Relaxed point defects in MgTe (P63mc)

Each is one defect in a periodic cell, named by the atoms that it adds and removes. Nearby atoms may have rearranged, and its site needn't be the most stable one. Unless it was free, the lattice is the bulk crystal's, which may come from another functional.

Sb in place of one Te atom (Mg24SbTe23, charge +1), loosely relaxed in r2SCAN+rVV10:
48
Lattice="9.1203 0 -7.4245 -4.5602 7.8984 -7.4245 4.5602 7.8984 7.4245" pbc="T T T"
Sb 5.026 10.312 -11.161
Mg 2.473 9.139 -10.915
Te 6.476 9.397 -8.719
Te 4.475 5.228 -8.383
Te 2.171 9.155 -8.172
Mg 6.666 6.686 -7.583
Mg 8.903 10.564 -7.63
Mg 4.524 2.665 -7.306
Mg 2.242 6.528 -7.345
Mg 4.381 10.619 -7.313
Mg -2.052 9.086 -5.018
Te 9.05 10.499 -4.793
Te -2.237 6.366 -4.711
Te 6.99 6.56 -4.743
Te 2.411 6.554 -4.576
Te 4.672 10.481 -4.564
Te 0.216 10.583 -4.626
Te 6.847 14.494 -4.58
Te 4.771 2.614 -4.518
Mg 11.274 9.176 -3.791
Mg 9.082 13.095 -3.761
Mg 0.106 5.338 -3.705
Mg 4.737 5.287 -3.714
Mg 2.41 9.185 -3.654
Mg 4.624 13.101 -3.663
Mg 2.532 1.284 -3.564
Mg 6.913 9.13 -3.628
Mg 9.228 5.237 -3.531
Mg -0.089 2.651 -1.336
Te 11.25 9.201 -0.979
Te -0.134 13.214 -0.953
Te -0.094 5.365 -0.919
Te 4.564 5.379 -0.923
Te 2.175 9.253 -0.863
Te 4.557 13.088 -0.866
Te 9.003 5.373 -0.752
Te 6.791 9.269 -0.813
Te 2.276 1.329 -0.671
Mg 2.23 14.316 -0.067
Mg 4.625 2.803 0.031
Mg 2.234 6.596 -0.029
Mg 11.326 6.622 0.078
Mg 4.478 10.499 0.121
Mg 6.773 6.685 0.183
Te 2.281 6.571 2.749
Te 6.889 6.586 2.965
Te 4.669 10.466 3.062
Mg 4.529 5.3 3.706

Sb in place of one Te atom (Mg24SbTe23, charge +3), loosely relaxed in r2SCAN+rVV10:
48
Lattice="9.1203 0 -7.4245 -4.5602 7.8984 -7.4245 4.5602 7.8984 7.4245" pbc="T T T"
Mg 4.549 5.263 -11.005
Mg 1.746 8.885 -10.946
Te 2.225 9.168 -8.29
Te 6.764 9.211 -8.335
Te 4.514 5.273 -8.247
Mg 6.759 6.599 -7.371
Mg 4.496 10.503 -7.388
Mg 9.004 10.558 -7.387
Mg 6.806 14.366 -7.424
Mg 2.236 6.555 -7.303
Te -0.024 10.634 -4.67
Te 4.515 2.714 -4.59
Te 6.97 6.602 -4.624
Te 4.492 10.505 -4.614
Te 8.959 10.588 -4.617
Te 6.858 14.395 -4.637
Te -2.27 6.543 -4.512
Te 2.301 6.578 -4.513
Mg 0.049 5.272 -3.658
Mg 9.214 5.293 -3.73
Mg 4.681 5.352 -3.713
Mg 11.065 9.162 -3.679
Mg 2.32 1.322 -3.637
Mg -2.051 9.102 -3.598
Mg 2.295 9.193 -3.618
Mg 6.753 9.211 -3.623
Mg 4.615 13.075 -3.586
Mg 0.183 13.251 -3.632
Mg -0.206 2.489 -1.428
Te 9.128 5.168 -0.992
Te 4.725 5.346 -0.962
Te 11.162 9.085 -0.913
Te 2.18 9.277 -0.855
Te -0.001 13.171 -0.893
Te 6.732 9.224 -0.832
Te 4.539 13.134 -0.791
Te 2.21 1.305 -0.724
Te -0.007 5.194 -0.729
Mg 2.423 6.62 -0.2
Mg 4.57 2.752 -0.09
Mg 8.989 10.553 0.034
Mg 6.97 6.613 0.054
Mg 4.48 10.511 0.104
Mg 2.255 14.392 0.124
Sb 1.805 3.791 1.456
Te 2.431 6.539 2.664
Te 6.995 6.623 2.86
Te 4.437 10.436 3.049

Sb in place of one Te atom (Mg24SbTe23, charge +2, atomic moments summing to 0.4 μB), loosely relaxed in r2SCAN+rVV10:
48
Lattice="9.1203 0 -7.4245 -4.5602 7.8984 -7.4245 4.5602 7.8984 7.4245" pbc="T T T"
Sb 5.224 10.25 -11.005
Mg 2.307 9.173 -10.918
Te 6.521 9.387 -8.588
Te 4.477 5.234 -8.386
Te 2.248 9.206 -8.187
Mg 6.7 6.602 -7.571
Mg 8.991 10.579 -7.571
Mg 2.26 6.548 -7.36
Mg 4.525 2.667 -7.336
Mg 4.419 10.655 -7.218
Mg -2.007 8.989 -5.153
Te 9.045 10.475 -4.764
Te -2.248 6.315 -4.721
Te 6.937 6.575 -4.74
Te 2.376 6.595 -4.595
Te 0.182 10.573 -4.649
Te 6.903 14.552 -4.594
Te 4.721 2.673 -4.538
Te 4.647 10.523 -4.494
Mg 11.267 9.116 -3.793
Mg 0.11 5.314 -3.726
Mg 4.676 5.337 -3.704
Mg 9.085 13.068 -3.747
Mg 2.503 1.277 -3.6
Mg 6.89 9.146 -3.608
Mg 2.379 9.197 -3.621
Mg 4.657 13.155 -3.641
Mg 9.102 5.321 -3.472
Mg -0.086 2.641 -1.336
Te 11.254 9.2 -0.984
Te -0.132 13.199 -0.965
Te -0.068 5.349 -0.94
Te 4.562 5.392 -0.921
Te 4.584 13.107 -0.86
Te 2.206 9.243 -0.836
Te 6.797 9.27 -0.808
Te 2.289 1.31 -0.682
Te 9.017 5.371 -0.72
Mg 2.232 14.278 -0.081
Mg 4.634 2.814 -0.01
Mg 2.231 6.587 -0.015
Mg 11.353 6.637 0.056
Mg 4.503 10.513 0.128
Mg 6.766 6.693 0.177
Te 2.23 6.466 2.768
Te 6.905 6.577 2.952
Te 4.646 10.436 3.056
Mg 4.553 5.297 3.699

Sb in place of one Te atom (Mg48SbTe47, charge -1), relaxed in r2SCAN+rVV10:
96
Lattice="0 0 14.8489 13.6805 7.8984 0 0 15.7968 0" pbc="T T T"
Mg 4.525 2.616 0.025
Mg 2.25 6.562 0.017
Mg 6.831 6.576 0.014
Mg 11.401 6.613 0.029
Mg -0.001 10.535 0.014
Mg 4.558 10.529 0.01
Mg 9.143 10.52 0.021
Mg 2.28 14.506 0.016
Mg 6.847 14.48 0.014
Mg 11.433 14.463 0.027
Mg 9.118 18.429 0.014
Mg 13.672 10.528 0.133
Sb 0.017 2.648 2.838
Te 2.286 6.623 2.805
Te 6.839 6.58 2.808
Te 11.387 6.584 2.813
Te 4.574 10.54 2.802
Te 9.111 10.518 2.807
Te 0.012 10.562 2.808
Te 2.325 14.478 2.804
Te 6.876 14.477 2.807
Te 11.42 14.521 2.812
Te 4.599 18.422 2.809
Te 9.132 18.438 2.806
Mg 2.232 1.363 3.687
Mg 0.016 5.204 3.699
Mg 4.54 5.261 3.697
Mg 9.128 5.273 3.713
Mg 2.288 9.234 3.712
Mg 6.848 9.217 3.709
Mg 11.483 9.266 3.695
Mg 0.016 13.213 3.697
Mg 4.583 13.171 3.71
Mg 9.168 13.151 3.697
Mg 6.859 17.113 3.715
Mg 11.414 17.132 3.716
Te 0.001 5.294 6.525
Te 4.558 5.262 6.504
Te 2.279 9.219 6.513
Te 6.831 9.212 6.51
Te 11.367 9.195 6.52
Te 0.003 13.165 6.504
Te 4.569 13.158 6.511
Te 9.12 13.164 6.504
Te 2.308 17.09 6.516
Te 6.848 17.113 6.516
Te 11.401 17.121 6.516
Te 9.113 21.056 6.513
Mg -0.001 2.623 7.338
Mg 2.275 6.579 7.43
Mg 6.834 6.578 7.429
Mg 11.398 6.583 7.426
Mg 0.001 10.538 7.43
Mg 4.559 10.529 7.43
Mg 9.12 10.529 7.429
Mg 2.286 14.481 7.43
Mg 6.846 14.479 7.429
Mg 11.406 14.48 7.427
Mg 4.552 18.421 7.428
Mg 9.121 18.43 7.437
Te 4.56 2.632 10.224
Te 2.285 6.583 10.226
Te 6.837 6.577 10.228
Te 4.559 10.53 10.227
Te 9.109 10.538 10.225
Te 13.677 10.525 10.16
Te 2.28 14.469 10.226
Te 6.842 14.48 10.227
Te 11.393 14.484 10.223
Te 9.117 18.428 10.235
Te 13.678 18.429 10.228
Te 11.399 22.369 10.223
Mg 2.261 1.321 11.131
Mg 2.277 9.21 11.149
Mg 11.41 9.221 11.127
Mg 13.677 13.143 11.124
Mg 4.559 13.165 11.149
Mg 4.554 5.259 11.155
Mg 9.121 5.268 11.155
Mg 6.841 9.212 11.15
Mg 9.123 13.165 11.158
Mg 6.831 17.114 11.154
Mg 11.399 17.108 11.155
Mg 13.678 21.063 11.156
Te 2.265 1.32 13.903
Te 4.551 5.258 13.944
Te 9.121 5.268 13.945
Te 2.277 9.209 13.939
Te 6.841 9.215 13.94
Te 11.403 9.219 13.901
Te 13.679 13.146 13.897
Te 4.561 13.165 13.939
Te 9.128 13.165 13.948
Te 6.831 17.116 13.943
Te 11.399 17.107 13.945
Te 13.677 21.066 13.946

Sb in place of one Te atom (Mg48SbTe47, atomic moments summing to 0.4 μB), relaxed in r2SCAN+rVV10:
96
Lattice="0 0 14.8489 13.6805 7.8984 0 0 15.7968 0" pbc="T T T"
Mg 2.26 6.539 0.024
Mg 13.612 10.352 0.02
Mg 0 10.519 0.007
Mg 2.293 14.448 0.011
Mg 11.408 14.454 0.014
Te 2.273 6.577 2.818
Te 6.851 6.588 2.786
Te 11.423 6.601 2.776
Te 4.55 10.524 2.79
Te 0.017 10.552 2.8
Te 9.042 10.579 2.762
Te 2.323 14.469 2.796
Te 6.852 14.492 2.792
Te 11.406 14.516 2.806
Te 4.665 18.455 2.773
Te 9.158 18.455 2.79
Sb 0.087 2.698 2.872
Mg 11.336 9.28 3.56
Mg 2.398 17.132 3.649
Mg 4.568 5.273 3.712
Mg 9.137 5.288 3.705
Mg 2.279 9.21 3.721
Mg 6.815 9.205 3.715
Mg 4.59 13.15 3.72
Mg 0.03 13.189 3.712
Mg 9.135 13.199 3.716
Mg 6.898 17.117 3.718
Mg 11.419 17.14 3.723
Mg 13.657 13.21 3.822
Te 11.432 9.233 6.399
Te 4.549 5.255 6.507
Te 9.123 5.274 6.496
Te 2.282 9.204 6.515
Te 6.848 9.206 6.505
Te 4.569 13.149 6.511
Te 0.011 13.157 6.505
Te 9.125 13.169 6.508
Te 2.295 17.102 6.469
Te 6.85 17.113 6.51
Te 11.403 17.114 6.516
Te 13.668 13.186 6.593
Mg 0.02 2.623 7.402
Mg 6.834 6.571 7.418
Mg 11.413 6.603 7.381
Mg 0.005 10.529 7.432
Mg 4.565 10.518 7.429
Mg 9.149 10.522 7.385
Mg 2.29 14.477 7.421
Mg 6.843 14.477 7.427
Mg 4.556 18.418 7.422
Mg 9.126 18.441 7.425
Mg 2.283 6.578 7.458
Mg 11.383 14.494 7.471
Te 6.837 6.564 10.21
Te 0.001 10.522 10.226
Te 4.553 10.517 10.222
Te 9.118 10.515 10.184
Te 13.677 10.5 10.208
Te 2.28 14.471 10.217
Te 6.839 14.466 10.218
Te 4.553 18.414 10.219
Te 9.122 18.422 10.217
Te 11.403 22.367 10.181
Te 2.262 6.558 10.253
Te 11.407 14.466 10.264
Mg 4.557 5.252 11.134
Mg 2.275 9.197 11.146
Mg 6.838 9.2 11.118
Mg 11.391 9.196 11.105
Mg 9.116 13.145 11.131
Mg 4.557 13.151 11.135
Mg 2.273 17.097 11.145
Mg 6.841 17.102 11.125
Mg 11.4 17.107 11.144
Mg 9.124 21.057 11.126
Mg 13.678 21.056 11.131
Mg 13.674 13.114 11.186
Te 4.548 5.252 13.924
Te 2.261 9.174 13.939
Te 6.814 9.195 13.909
Te 11.321 9.161 13.898
Te 4.566 13.14 13.926
Te 0.004 13.152 13.927
Te 9.12 13.16 13.923
Te 2.282 17.079 13.937
Te 6.844 17.099 13.915
Te 11.41 17.088 13.935
Te 9.107 21.036 13.921
Te 13.669 13.045 14.006
Mg 6.832 6.566 14.842
Mg 4.541 10.507 14.846
Mg 9.072 10.532 14.827
Mg 6.839 14.472 14.846
Mg 4.569 18.418 14.836
Mg 9.126 18.408 14.846
Mg 11.387 22.336 14.84
